Relaxed point defects in TiC2N4 (Pbcn)

Each is one defect in a periodic cell, named by the atoms that it adds and removes. Nearby atoms may have rearranged, and its site needn't be the most stable one. Unless it was free, the lattice is the bulk crystal's, which may come from another functional.

N in place of one Ti atom (C32N65Ti15, charge -1), loosely relaxed in r2SCAN+rVV10:
112
Lattice="9.2911 -7.3442 0 -9.2911 -7.3442 0 0 -7.3442 -10.9819" pbc="T T T"
N -1.175 -8.228 -10.871
N -3.518 -18.852 -10.684
N -3.489 -11.481 -10.651
N -1.14 -15.235 -10.618
C 6.986 -15.797 -10.47
C -2.281 -15.644 -10.372
C -2.368 -11.941 -10.409
N -1.273 -12.39 -10.194
N -3.397 -16.044 -10.148
N 5.865 -16.008 -10.058
C 6.631 -12.113 -10.079
Ti -0.002 -13.744 -9.595
Ti -4.658 -10.091 -9.579
Ti 4.601 -10.077 -9.626
N 7.524 -12.703 -9.49
N 3.077 -8.712 -9.155
N 3.263 -16.135 -8.988
N 1.367 -12.447 -9.011
C 2.041 -8.194 -8.95
N 0.051 -6.914 -8.869
N 1.129 -19.103 -8.82
C 2.163 -15.711 -8.804
C 2.477 -12.033 -8.83
C -6.988 -11.69 -8.716
N 1.028 -15.251 -8.583
N -5.709 -11.568 -8.565
N 3.62 -11.59 -8.614
N 0.929 -7.82 -8.405
C 7.341 -13.345 -8.27
N -0.857 -6.847 -7.955
N -1.082 -14.047 -7.901
N -3.529 -10.441 -7.874
N 5.707 -10.407 -7.929
C -2.454 -17.285 -7.67
C -2.24 -13.646 -7.664
C -2.409 -9.995 -7.624
N -3.355 -13.275 -7.458
N 6.319 -13.179 -7.52
N -1.365 -16.852 -7.439
N -1.31 -9.571 -7.378
Ti -0.009 -15.516 -6.869
Ti 4.851 -12.098 -6.945
Ti -4.715 -11.902 -6.933
Ti 0.004 -8.398 -6.564
N 3.429 -13.391 -6.403
N 1.297 -16.864 -6.263
N -6.022 -13.279 -6.303
N 1.344 -9.686 -6.212
C 2.295 -13.703 -6.141
C 2.471 -10.112 -6.067
C -6.908 -9.983 -6.072
C 2.187 -6.367 -6.043
N 1.13 -14.044 -5.866
N 3.601 -10.549 -5.888
N -5.782 -10.463 -5.84
N 1.063 -6.829 -5.754
N -1.12 -15.193 -5.191
N -3.572 -11.574 -5.163
N 5.774 -11.643 -5.196
C -2.245 -15.666 -4.958
N -1.1 -7.981 -4.992
C 6.902 -12.085 -4.908
C -2.439 -12.007 -4.916
N 5.958 -8.787 -4.767
C -2.277 -8.354 -4.829
N -1.328 -12.417 -4.697
N -3.403 -8.72 -4.691
N -1.298 -5.149 -4.64
Ti 0.002 -13.758 -4.146
Ti 4.685 -10.173 -4.14
Ti -4.695 -10.13 -4.142
Ti 0.013 -6.479 -4.018
N -6.009 -8.837 -3.551
N 3.306 -8.839 -3.584
N 1.344 -12.458 -3.538
N 1.323 -5.114 -3.504
C -7.129 -8.407 -3.412
C 2.452 -12.053 -3.328
C 2.224 -8.411 -3.311
C 2.432 -4.714 -3.317
N 1.026 -15.318 -3.235
N -5.71 -11.641 -3.099
N 3.593 -11.623 -3.097
N 1.1 -7.952 -3.02
N 5.765 -10.456 -2.497
N -1.052 -14.087 -2.412
N -3.576 -10.44 -2.427
C 6.945 -10.044 -2.352
N 8.061 -9.645 -2.25
N -1.042 -6.761 -2.337
C -2.447 -9.998 -2.165
C -2.182 -13.655 -2.141
C -2.183 -6.315 -2.1
N -3.288 -13.248 -1.905
N -1.349 -9.577 -1.928
N -3.281 -5.897 -1.895
Ti -4.65 -11.928 -1.416
Ti -9.271 -8.254 -1.367
Ti 4.647 -11.887 -1.343
Ti 0.001 -8.274 -1.324
N 1.289 -2.424 -0.901
N 3.327 -5.907 -0.792
N 1.307 -9.601 -0.748
N -5.884 -5.799 -0.702
C 2.436 -9.972 -0.561
N -7.993 -7.005 -0.57
C -6.948 -6.402 -0.643
C 2.227 -6.338 -0.562
C 2.405 -2.75 -0.639
N 3.598 -10.343 -0.356
N 3.575 -3.102 -0.351
N 1.099 -6.782 -0.309

N in place of one Ti atom (C32N65Ti15, charge -3), loosely relaxed in r2SCAN+rVV10:
112
Lattice="9.2911 -7.3442 0 -9.2911 -7.3442 0 0 -7.3442 -10.9819" pbc="T T T"
N 8.145 -15.43 -10.813
N -3.379 -18.873 -10.662
N -1.038 -15.258 -10.655
N -3.508 -11.504 -10.601
C -2.191 -15.665 -10.437
C 7.039 -15.737 -10.42
C -2.385 -11.977 -10.38
C -2.192 -18.986 -10.317
N -3.308 -16.044 -10.249
N -1.293 -12.438 -10.194
N -1.028 -18.851 -9.991
N 5.928 -16.049 -10.031
Ti -4.675 -17.352 -9.661
N -0.021 -19.635 -9.571
Ti 0.015 -13.783 -9.607
Ti -4.617 -10.052 -9.556
N 1.044 -18.89 -9.262
N -5.932 -16.01 -9.185
N 3.311 -16.09 -8.963
N 1.314 -12.428 -9.038
C 2.401 -11.955 -8.851
C -7.092 -11.682 -8.916
C 2.204 -15.683 -8.775
C 2.234 -8.399 -8.795
N 1.061 -15.25 -8.556
N -5.903 -11.576 -8.57
N 3.518 -11.47 -8.629
N 1.118 -8.139 -8.402
N -1.118 -14.132 -7.932
N -3.61 -10.505 -7.86
N 5.669 -10.304 -7.902
C -2.466 -17.282 -7.656
C -2.277 -13.725 -7.726
C 6.892 -13.779 -7.609
N -3.396 -13.337 -7.557
N 5.847 -13.141 -7.61
C -2.44 -10.15 -7.604
N -1.363 -7.052 -7.614
N -1.338 -16.935 -7.432
N -1.315 -9.824 -7.37
Ti -4.743 -11.996 -6.957
Ti -0.026 -15.581 -6.869
Ti 4.625 -11.863 -6.937
Ti -0.068 -8.311 -6.89
N -6.02 -13.403 -6.374
N 3.264 -13.215 -6.367
N 1.305 -16.929 -6.286
C 2.173 -13.639 -6.13
C -6.91 -10.066 -6.063
N 1.236 -9.687 -6.078
C 2.163 -6.435 -6.123
N 1.043 -14.091 -5.864
C 2.36 -10.062 -5.944
N -5.803 -10.57 -5.812
N 3.539 -10.454 -5.778
N 1.019 -6.832 -5.845
N -1.106 -15.274 -5.169
N -3.633 -11.75 -5.196
N 5.74 -11.624 -5.207
N -1.06 -8.071 -4.999
C -2.243 -15.716 -4.928
C -2.485 -12.142 -4.933
C 6.86 -12.095 -4.947
C -2.206 -8.497 -4.84
N -1.367 -12.504 -4.681
N -3.332 -8.917 -4.726
N 5.947 -8.793 -4.726
N -1.345 -5.201 -4.709
Ti 0 -13.83 -4.128
Ti -4.655 -10.239 -4.13
Ti 4.657 -10.185 -4.119
Ti 0.009 -6.522 -4.11
N 1.37 -5.182 -3.566
N 1.351 -12.51 -3.533
N -5.98 -8.916 -3.545
N 3.366 -8.801 -3.494
C -7.095 -8.478 -3.401
C 2.447 -12.083 -3.3
C 2.262 -8.386 -3.299
C 2.48 -4.801 -3.309
N 1.063 -15.374 -3.215
N 1.121 -7.95 -3.064
N -5.67 -11.735 -3.042
N 3.576 -11.632 -3.045
N 5.776 -10.469 -2.458
N -1.027 -14.141 -2.399
N -3.503 -10.537 -2.441
N -1.02 -6.759 -2.364
C 6.946 -10.055 -2.281
C -2.392 -10.046 -2.182
C -2.17 -13.739 -2.119
N 8.061 -9.657 -2.137
C -2.155 -6.313 -2.109
N -1.311 -9.581 -1.948
N 6.015 -6.016 -1.869
N -3.251 -5.895 -1.884
Ti 0.046 -8.258 -1.362
Ti -9.237 -8.255 -1.329
Ti 4.731 -4.614 -1.283
Ti -4.611 -4.544 -1.318
N 1.347 -9.614 -0.808
N 1.32 -2.412 -0.843
N 3.399 -5.954 -0.67
N -5.829 -5.822 -0.653
C 2.474 -9.968 -0.585
N -7.965 -6.979 -0.592
C -6.902 -6.41 -0.625
C 2.443 -2.749 -0.626
C 2.289 -6.372 -0.508
N 3.615 -3.114 -0.381
N 3.628 -10.339 -0.34
N 1.14 -6.804 -0.306

N in place of one Ti atom (C32N65Ti15, charge +2, atomic moments summing to 0.7 μB), loosely relaxed in r2SCAN+rVV10:
112
Lattice="9.2911 -7.3442 0 -9.2911 -7.3442 0 0 -7.3442 -10.9819" pbc="T T T"
N 8.042 -15.365 -10.799
N -3.546 -18.832 -10.69
N -3.499 -11.495 -10.665
N -1.099 -15.233 -10.641
C -2.326 -19.212 -10.485
C 6.92 -15.671 -10.473
C -2.255 -15.632 -10.415
C -2.372 -11.963 -10.417
N -1.225 -19.585 -10.29
N -3.374 -16.007 -10.212
N -1.284 -12.411 -10.203
N 5.786 -15.989 -10.128
Ti -4.566 -17.498 -9.725
Ti 4.672 -17.4 -9.683
Ti 0.013 -13.783 -9.638
N -6.019 -15.865 -9.067
N 1.362 -12.447 -9.064
N 3.194 -16.352 -8.959
C 2.141 -15.809 -8.794
C 2.437 -11.974 -8.847
C 2.281 -7.948 -8.825
C -7.135 -12.372 -8.717
N -6.05 -11.913 -8.711
N 1.053 -15.254 -8.575
N -8.402 -12.627 -8.575
N 3.55 -11.47 -8.585
N 1.057 -7.688 -8.436
N 0.446 -6.489 -8.426
N -1.08 -14.062 -7.905
C 7.484 -13.31 -7.85
N -3.698 -10.532 -7.905
N 5.7 -10.327 -7.932
N -0.762 -6.749 -7.92
C -2.448 -17.244 -7.671
C -2.231 -13.67 -7.682
C -2.586 -10.038 -7.673
N 6.388 -12.966 -7.612
N -3.355 -13.293 -7.465
N -1.496 -9.562 -7.458
N -1.346 -16.849 -7.436
Ti 4.663 -11.814 -6.922
Ti 0.015 -15.536 -6.849
Ti -4.641 -12.032 -6.729
Ti -0.087 -8.496 -6.681
N 3.428 -13.276 -6.43
N 1.29 -16.929 -6.289
N 1.254 -9.821 -6.331
N -5.969 -13.393 -6.186
C 2.323 -13.674 -6.15
C -6.916 -10.055 -6.094
C 2.398 -10.123 -6.105
C 2.237 -6.511 -5.964
N 1.187 -14.081 -5.851
N -5.794 -10.545 -5.871
N 3.562 -10.456 -5.868
N 1.103 -6.985 -5.76
N -1.08 -15.162 -5.168
N 5.762 -11.587 -5.225
N -3.596 -11.679 -5.143
N -1.118 -8.05 -5.094
C 6.872 -12.079 -4.953
C -2.208 -15.626 -4.937
C -2.418 -12.045 -4.907
C -2.293 -8.442 -4.898
N -1.295 -12.38 -4.702
N -3.41 -8.817 -4.739
N 5.988 -8.736 -4.744
N -1.345 -5.22 -4.728
Ti 0.069 -13.75 -4.121
Ti -4.743 -10.177 -4.105
Ti 4.696 -10.083 -4.146
Ti -0.004 -6.513 -4.071
N 1.395 -12.429 -3.567
N -6.03 -8.836 -3.588
N 3.32 -8.802 -3.574
N 1.303 -5.172 -3.551
C 2.5 -12.016 -3.355
C -7.127 -8.388 -3.378
C 2.217 -8.41 -3.316
C 2.397 -4.738 -3.319
N 1.047 -15.266 -3.139
N -5.767 -11.628 -3.071
N 3.639 -11.585 -3.121
N 1.08 -7.987 -3.045
N -3.607 -10.432 -2.453
N 5.798 -10.42 -2.49
N -1.025 -14.011 -2.401
N -1.082 -6.816 -2.392
C 6.961 -9.993 -2.307
C -2.471 -10 -2.182
N 8.067 -9.581 -2.154
C -2.168 -13.592 -2.142
C -2.208 -6.355 -2.143
N -3.282 -13.211 -1.922
N -1.373 -9.592 -1.934
N -3.295 -5.909 -1.919
Ti -4.633 -11.907 -1.35
Ti 4.747 -11.824 -1.425
Ti -0.052 -15.52 -1.346
Ti -0.012 -8.289 -1.342
N 1.296 -9.652 -0.764
N 3.332 -5.906 -0.769
N 1.278 -2.175 -0.75
N -5.868 -5.795 -0.729
C 2.41 -10.05 -0.594
C 2.242 -6.357 -0.57
C -6.944 -6.347 -0.617
C 2.375 -2.617 -0.561
N 3.566 -10.463 -0.384
N -8.01 -6.905 -0.422
N 1.111 -6.822 -0.329
N 3.511 -3.063 -0.333

N in place of one Ti atom (C32N65Ti15, charge -2, atomic moments summing to 0.7 μB), loosely relaxed in r2SCAN+rVV10:
112
Lattice="9.2911 -7.3442 0 -9.2911 -7.3442 0 0 -7.3442 -10.9819" pbc="T T T"
N 8.153 -15.43 -10.803
N -1.045 -15.249 -10.657
N -3.354 -18.942 -10.643
N -3.514 -11.5 -10.598
C -2.188 -15.683 -10.442
C 7.047 -15.723 -10.416
C -2.391 -11.973 -10.375
C -2.181 -19.013 -10.322
N -3.296 -16.092 -10.262
N -1.298 -12.431 -10.186
N -1.005 -18.769 -10.016
N 5.928 -16.026 -10.027
N -0.017 -19.562 -9.574
Ti 4.698 -17.369 -9.579
Ti -4.696 -17.341 -9.64
Ti 0.011 -13.781 -9.608
N 1.023 -18.789 -9.244
N -5.93 -16 -9.189
N 3.298 -16.124 -8.955
N 1.314 -12.426 -9.042
C 2.402 -11.959 -8.851
C -7.106 -11.695 -8.901
C 2.197 -15.696 -8.775
C 2.233 -8.387 -8.801
N 1.06 -15.245 -8.558
N -5.932 -11.63 -8.577
N 3.521 -11.477 -8.626
N 1.117 -8.128 -8.415
N -1.117 -14.123 -7.923
N -3.637 -10.516 -7.866
N 5.662 -10.297 -7.892
C -2.271 -13.716 -7.713
C -2.474 -17.273 -7.646
C 6.903 -13.772 -7.604
N 5.858 -13.135 -7.596
C -2.468 -10.149 -7.606
N -1.35 -7.043 -7.619
N -3.392 -13.33 -7.53
N -1.344 -16.927 -7.427
N -1.346 -9.814 -7.372
Ti -0.022 -15.587 -6.865
Ti -4.721 -12.012 -6.901
Ti 4.625 -11.865 -6.925
Ti -0.073 -8.32 -6.895
N 3.266 -13.219 -6.371
N 1.313 -16.935 -6.288
N -6.014 -13.396 -6.35
C 2.177 -13.644 -6.129
C -6.902 -10.069 -6.063
N 1.23 -9.697 -6.1
C 2.168 -6.438 -6.112
C 2.353 -10.068 -5.953
N 1.047 -14.098 -5.859
N -5.792 -10.57 -5.812
N 3.532 -10.457 -5.777
N 1.026 -6.841 -5.846
N -1.103 -15.271 -5.169
N -3.629 -11.747 -5.196
N 5.738 -11.619 -5.201
N -1.06 -8.073 -5.01
C -2.241 -15.713 -4.928
C -2.476 -12.141 -4.929
C 6.857 -12.093 -4.946
C -2.204 -8.5 -4.84
N -1.364 -12.502 -4.673
N -3.328 -8.919 -4.714
N 5.949 -8.79 -4.728
N -1.349 -5.204 -4.714
Ti 0.015 -13.845 -4.124
Ti -4.652 -10.228 -4.126
Ti 4.655 -10.176 -4.12
Ti -0.007 -6.526 -4.115
N 1.368 -5.175 -3.571
N 1.354 -12.521 -3.529
N -5.977 -8.92 -3.543
N 3.359 -8.795 -3.502
C -7.093 -8.486 -3.398
C 2.447 -12.083 -3.3
C 2.256 -8.38 -3.304
C 2.474 -4.801 -3.31
N 1.063 -15.387 -3.21
N 1.115 -7.942 -3.066
N -5.67 -11.739 -3.039
N 3.573 -11.624 -3.047
N 5.776 -10.465 -2.461
N -1.027 -14.159 -2.396
N -3.509 -10.548 -2.434
N -1.031 -6.762 -2.374
C 6.948 -10.06 -2.277
C -2.396 -10.056 -2.179
C -2.168 -13.754 -2.128
N 8.066 -9.672 -2.123
C -2.163 -6.311 -2.111
N -1.317 -9.588 -1.949
N 6.014 -6.024 -1.889
N -3.255 -5.888 -1.877
Ti 0.038 -8.258 -1.37
Ti -9.224 -8.282 -1.329
Ti 4.717 -4.646 -1.337
Ti -4.614 -4.535 -1.324
N 1.353 -9.599 -0.815
N 1.352 -2.42 -0.848
N 3.397 -5.964 -0.7
N -5.845 -5.807 -0.657
C 2.482 -9.948 -0.595
N -7.968 -6.988 -0.595
C -6.91 -6.408 -0.63
C 2.472 -2.766 -0.626
C 2.281 -6.369 -0.522
N 3.64 -3.144 -0.373
N 3.635 -10.32 -0.348
N 1.133 -6.79 -0.315

N in place of one C atom (C31N65Ti16, charge +1), relaxed in r2SCAN+rVV10:
112
Lattice="9.2911 -7.3442 0 -9.2911 -7.3442 0 0 -7.3442 -10.9819" pbc="T T T"
N 8.191 -15.288 -10.658
N -3.54 -18.931 -10.637
N -1.083 -15.251 -10.647
N -3.574 -11.585 -10.634
C -2.407 -19.373 -10.392
C -2.217 -15.692 -10.394
C 7.04 -15.694 -10.43
C -2.437 -12.026 -10.385
N -1.308 -19.805 -10.174
N -3.316 -16.113 -10.169
N 5.926 -16.077 -10.228
N -1.336 -12.441 -10.166
Ti 4.653 -17.427 -9.656
Ti -0.079 -6.554 -9.652
Ti 0.005 -13.784 -9.613
Ti 4.657 -10.115 -9.604
N 3.293 -16.181 -9.024
N -7.982 -12.362 -8.982
N 1.332 -12.45 -9.042
N 3.32 -8.771 -9.036
C 2.2 -15.729 -8.816
N -6.891 -12.021 -8.809
C 2.432 -12.027 -8.824
C 2.23 -8.33 -8.82
N 1.077 -15.265 -8.573
N -5.779 -11.648 -8.605
N 3.567 -11.585 -8.575
N 1.1 -7.863 -8.568
N -1.081 -14.119 -7.895
N -3.61 -10.452 -7.919
N 5.729 -10.439 -7.894
N -1.082 -6.775 -7.911
C 7.074 -13.671 -7.651
C -2.474 -9.996 -7.668
C -2.424 -17.348 -7.644
C -2.211 -13.677 -7.646
N -1.379 -9.561 -7.451
N -1.321 -16.935 -7.424
N -3.311 -13.25 -7.417
N 5.978 -13.249 -7.429
Ti 0.002 -15.596 -6.851
Ti 4.637 -11.905 -6.857
Ti -0.006 -8.251 -6.861
Ti -4.601 -11.929 -6.788
N 1.336 -16.936 -6.299
N 3.322 -13.258 -6.303
N -5.981 -13.242 -6.308
N 1.315 -9.6 -6.327
C 2.224 -13.68 -6.081
C -6.852 -10.004 -6.075
C 2.418 -10.007 -6.091
C 2.212 -6.326 -6.085
N 1.089 -14.122 -5.828
N -5.715 -10.441 -5.829
N 3.554 -10.437 -5.829
N 1.082 -6.776 -5.835
N -1.08 -15.251 -5.153
N 5.724 -11.584 -5.153
N -1.074 -7.919 -5.16
N -3.56 -11.612 -5.134
C -2.216 -15.693 -4.903
C -2.411 -12.034 -4.891
C 6.859 -12.026 -4.906
C -2.206 -8.367 -4.906
N -1.307 -12.431 -4.678
N -3.302 -8.795 -4.682
N 5.976 -8.769 -4.684
N -1.331 -5.104 -4.69
Ti 0.02 -13.795 -4.117
Ti -4.641 -10.113 -4.099
Ti 4.641 -10.106 -4.121
Ti 0.003 -6.437 -4.122
N 1.338 -12.452 -3.555
N 1.336 -5.101 -3.558
N -5.954 -8.761 -3.545
N 3.317 -8.773 -3.55
C 2.437 -12.029 -3.333
C 2.217 -8.351 -3.331
C -7.055 -8.349 -3.33
C 2.435 -4.685 -3.328
N 1.096 -15.259 -3.085
N -5.721 -11.589 -3.072
N 3.571 -11.588 -3.082
N 1.082 -7.909 -3.081
N -1.068 -14.12 -2.409
N -3.56 -10.446 -2.4
N 5.731 -10.437 -2.406
N -1.082 -6.769 -2.414
C -2.203 -13.679 -2.159
C -2.424 -10.003 -2.151
C 6.869 -10.004 -2.167
C -2.216 -6.33 -2.161
N 7.975 -9.59 -1.955
N -3.303 -13.259 -1.935
N -1.326 -9.582 -1.933
N -3.315 -5.911 -1.936
Ti 0.021 -15.61 -1.411
Ti -4.638 -11.925 -1.367
Ti 4.646 -11.921 -1.381
Ti -0.002 -8.233 -1.377
N 1.323 -9.585 -0.809
N -5.977 -5.918 -0.797
N 3.327 -5.918 -0.798
N 1.344 -2.233 -0.809
C 2.42 -10.007 -0.59
C -7.076 -6.337 -0.574
C 2.224 -6.332 -0.581
C 2.444 -2.658 -0.583
N 3.555 -10.454 -0.335
N -8.214 -6.768 -0.314
N 1.086 -6.768 -0.334
N 3.575 -3.1 -0.33

Ti in place of one N atom (C32N63Ti17, charge +1), loosely relaxed in r2SCAN+rVV10:
112
Lattice="9.2911 -7.3442 0 -9.2911 -7.3442 0 0 -7.3442 -10.9819" pbc="T T T"
N -3.409 -18.518 -10.635
N -1.059 -15.275 -10.63
N 8.175 -15.13 -10.604
N -3.662 -11.978 -10.48
C -2.299 -19.038 -10.355
C 7.124 -15.739 -10.388
C -2.258 -15.416 -10.395
C -2.417 -12.203 -10.372
N -1.26 -12.453 -10.264
N 6.086 -16.346 -10.219
N -1.237 -19.536 -10.111
N -3.447 -15.495 -10.135
Ti -4.589 -10.207 -9.674
Ti -4.62 -17.179 -9.64
Ti 0.135 -13.79 -9.618
Ti 0.093 -20.925 -9.52
Ti -4.769 -13.623 -9.469
N -5.844 -15.548 -9.123
N 1.37 -12.393 -9.068
N 3.216 -16.456 -8.97
C -6.404 -12.655 -8.913
N -7.631 -12.59 -8.894
C 2.4 -11.803 -8.871
C 2.185 -15.869 -8.79
C 2.257 -8.124 -8.82
N 1.12 -15.261 -8.557
N 3.464 -11.215 -8.623
N 1.075 -7.969 -8.566
N -1.115 -14.037 -7.909
N -3.693 -10.545 -7.88
N 5.652 -10.201 -7.891
N -1.086 -6.679 -7.863
C -2.294 -13.73 -7.828
N -3.483 -13.423 -7.793
C -2.47 -17.18 -7.665
C 7.074 -13.539 -7.693
N 5.976 -13.058 -7.564
C -2.578 -10.04 -7.639
N -1.343 -16.83 -7.476
N -1.493 -9.558 -7.443
Ti -4.813 -12.072 -6.918
Ti 4.625 -11.777 -6.928
Ti -0.1 -8.279 -6.864
Ti 0.01 -15.554 -6.832
N 3.257 -13.137 -6.467
N 1.229 -16.933 -6.254
N 1.262 -9.62 -6.291
C 2.187 -13.585 -6.167
N -5.957 -13.499 -6.146
C -6.988 -10.102 -6.104
C 2.372 -9.991 -6.034
C 2.201 -6.501 -5.984
N -5.878 -10.621 -5.921
N 1.08 -14.062 -5.847
N 3.524 -10.393 -5.764
N 1.021 -6.858 -5.803
N -3.651 -11.752 -5.25
N 5.7 -11.599 -5.194
N -1.095 -15.265 -5.139
N -1.156 -7.963 -5.142
C -2.499 -12.128 -4.981
C -2.297 -8.425 -4.96
C -2.211 -15.733 -4.859
C 6.827 -12.065 -4.927
N -3.399 -8.88 -4.824
N -1.377 -12.482 -4.739
N -1.379 -5.157 -4.674
N 5.993 -8.833 -4.61
Ti -4.711 -10.216 -4.209
Ti -0.03 -13.769 -4.131
Ti 4.65 -10.166 -4.086
Ti -0.016 -6.498 -4.121
N -6.073 -8.885 -3.673
N 1.286 -12.401 -3.566
N 1.346 -5.178 -3.534
N 3.328 -8.868 -3.435
C -7.135 -8.405 -3.391
C 2.408 -12.075 -3.323
C 2.223 -8.431 -3.276
C 2.435 -4.744 -3.289
N 1.062 -15.239 -3.079
N 3.576 -11.731 -3.054
N 1.083 -7.978 -3.073
N -5.726 -11.625 -3.031
N -3.572 -10.403 -2.523
N -1.086 -14.027 -2.388
N -1.036 -6.807 -2.371
N 5.774 -10.54 -2.341
C -2.435 -9.973 -2.241
C -2.187 -6.402 -2.161
C -2.19 -13.551 -2.059
C 6.885 -10.016 -2.107
N -1.34 -9.579 -1.965
N -3.308 -6.016 -1.978
N 7.948 -9.509 -1.902
N -3.259 -13.111 -1.751
Ti 0.045 -8.304 -1.36
Ti -4.616 -4.673 -1.443
Ti -0.02 -15.473 -1.348
Ti -4.613 -11.737 -1.307
N 1.35 -9.654 -0.785
N 1.311 -2.14 -0.761
N 3.35 -5.745 -0.676
C 2.437 -10.122 -0.584
C 2.436 -2.498 -0.572
C -6.966 -6.396 -0.477
C 2.283 -6.269 -0.531
N -5.776 -6.136 -0.547
N 3.56 -10.599 -0.349
N -5.683 -10.212 -0.345
N 1.168 -6.801 -0.328
N -8.153 -6.68 -0.337

Ti in place of one N atom (C32N63Ti17, charge +3, atomic moments summing to 1.7 μB), loosely relaxed in r2SCAN+rVV10:
112
Lattice="9.2911 -7.3442 0 -9.2911 -7.3442 0 0 -7.3442 -10.9819" pbc="T T T"
N -3.412 -18.553 -10.62
N -1.089 -15.258 -10.636
N 8.16 -15.123 -10.631
N -3.708 -11.953 -10.451
C 7.08 -15.676 -10.433
C -2.279 -15.423 -10.39
C -2.314 -19.078 -10.347
N 6.017 -16.239 -10.278
C -2.461 -12.182 -10.336
N -1.306 -12.439 -10.23
N -1.252 -19.593 -10.11
N -3.467 -15.524 -10.115
Ti -4.586 -10.127 -9.713
Ti -0.035 -21.017 -9.572
Ti -4.639 -17.218 -9.619
Ti 0.112 -13.769 -9.614
Ti -4.75 -13.75 -9.524
N -5.873 -15.583 -9.124
N 1.347 -12.388 -9.052
N 3.231 -16.404 -8.994
N -7.661 -12.591 -8.928
C -6.473 -12.591 -8.889
C 2.384 -11.812 -8.856
C 2.188 -15.837 -8.807
C 2.224 -8.153 -8.842
N 1.114 -15.252 -8.569
N 3.458 -11.235 -8.607
N 1.041 -7.987 -8.6
N -1.132 -14.052 -7.89
N -3.735 -10.578 -7.927
N 5.658 -10.226 -7.895
N -1.098 -6.711 -7.901
C -2.309 -13.74 -7.821
N -3.501 -13.428 -7.801
C -2.463 -17.209 -7.658
C 7.063 -13.557 -7.697
C -2.618 -10.064 -7.667
N -1.336 -16.864 -7.457
N 5.978 -13.072 -7.544
N -1.544 -9.573 -7.452
Ti 4.613 -11.775 -6.902
Ti -0.109 -8.314 -6.873
Ti 0.008 -15.569 -6.832
Ti -4.69 -12.057 -6.73
N 3.262 -13.144 -6.459
N 1.281 -16.936 -6.272
N 1.249 -9.628 -6.299
C 2.195 -13.6 -6.164
N -5.946 -13.45 -6.214
C -6.938 -10.095 -6.105
C 2.359 -9.996 -6.031
C 2.211 -6.469 -6.043
N -5.823 -10.609 -5.902
N 1.045 -6.842 -5.858
N 1.09 -14.085 -5.846
N 3.509 -10.396 -5.757
N -3.59 -11.755 -5.191
N 5.7 -11.587 -5.191
N -1.13 -7.956 -5.16
N -1.091 -15.256 -5.142
C -2.267 -8.421 -4.954
C -2.207 -15.728 -4.855
C -2.413 -12.103 -4.939
C 6.83 -12.052 -4.935
N -3.363 -8.88 -4.795
N -1.293 -12.428 -4.714
N -1.373 -5.148 -4.698
N 6.001 -8.827 -4.6
Ti -4.687 -10.179 -4.155
Ti 0.017 -13.806 -4.125
Ti 4.649 -10.153 -4.076
Ti -0.01 -6.466 -4.136
N 1.314 -12.441 -3.554
N -6.028 -8.854 -3.644
N 1.363 -5.158 -3.572
N 3.327 -8.852 -3.443
C -7.104 -8.402 -3.378
C 2.426 -12.086 -3.312
C 2.225 -8.407 -3.285
C 2.449 -4.733 -3.305
N 1.078 -15.263 -3.085
N 1.087 -7.947 -3.085
N 3.586 -11.719 -3.04
N -5.713 -11.619 -3.032
N -3.56 -10.403 -2.49
N -1.073 -14.051 -2.404
N -1.037 -6.777 -2.397
N 5.769 -10.529 -2.325
C -2.422 -9.967 -2.219
C -2.185 -6.375 -2.159
C -2.176 -13.574 -2.078
C 6.886 -10.024 -2.101
N -1.327 -9.563 -1.96
N 7.96 -9.531 -1.903
N -3.302 -5.996 -1.94
N -3.245 -13.129 -1.771
Ti -0.004 -15.522 -1.389
Ti 0.041 -8.266 -1.378
Ti -4.623 -4.657 -1.428
Ti -4.611 -11.782 -1.325
N 1.359 -9.611 -0.793
N 1.329 -2.146 -0.76
N 3.344 -5.768 -0.684
C 2.436 -10.091 -0.581
C 2.448 -2.524 -0.568
C -6.987 -6.404 -0.474
C 2.266 -6.264 -0.526
N -5.793 -6.143 -0.525
N 1.114 -14.016 -0.343
N 3.553 -10.589 -0.331
N -5.679 -10.254 -0.337
N 1.142 -6.773 -0.315
